Relaxed crystal structures

YFe2Co5B2 (Cmmm), relaxed in r2SCAN:
{"group": "Cmmm", "cell": {"a": 5.369, "b": 14.381, "c": 2.92}, "sites": [["Y", "2a", 0, 0, 0], ["Fe", "4i", 0, 0.2432, 0], ["Co", "8q", 0.2626, 0.1531, 0.5], ["Co", "2c", 0.5, 0, 0.5], ["B", "4i", 0, 0.4013, 0]]}

Ta2FeCo5Be2 (P4/mbm), relaxed in r2SCAN:
{"group": "P4/mbm", "cell": {"a": 8.701, "c": 2.984}, "sites": [["Ta", "4g", 0.1762, 0.6762, 0], ["Fe", "2a", 0, 0, 0], ["Co", "8j", 0.0651, 0.2105, 0.5], ["Co", "2c", 0, 0.5, 0.5], ["Be", "4g", 0.6208, 0.1208, 0]]}

Ta2FeCo5B2 (P4/mbm), relaxed in r2SCAN:
{"group": "P4/mbm", "cell": {"a": 8.692, "c": 2.879}, "sites": [["Ta", "4g", 0.1773, 0.6773, 0], ["Fe", "2a", 0, 0, 0], ["Co", "8j", 0.0657, 0.2164, 0.5], ["Co", "2c", 0, 0.5, 0.5], ["B", "4g", 0.6208, 0.1208, 0]]}
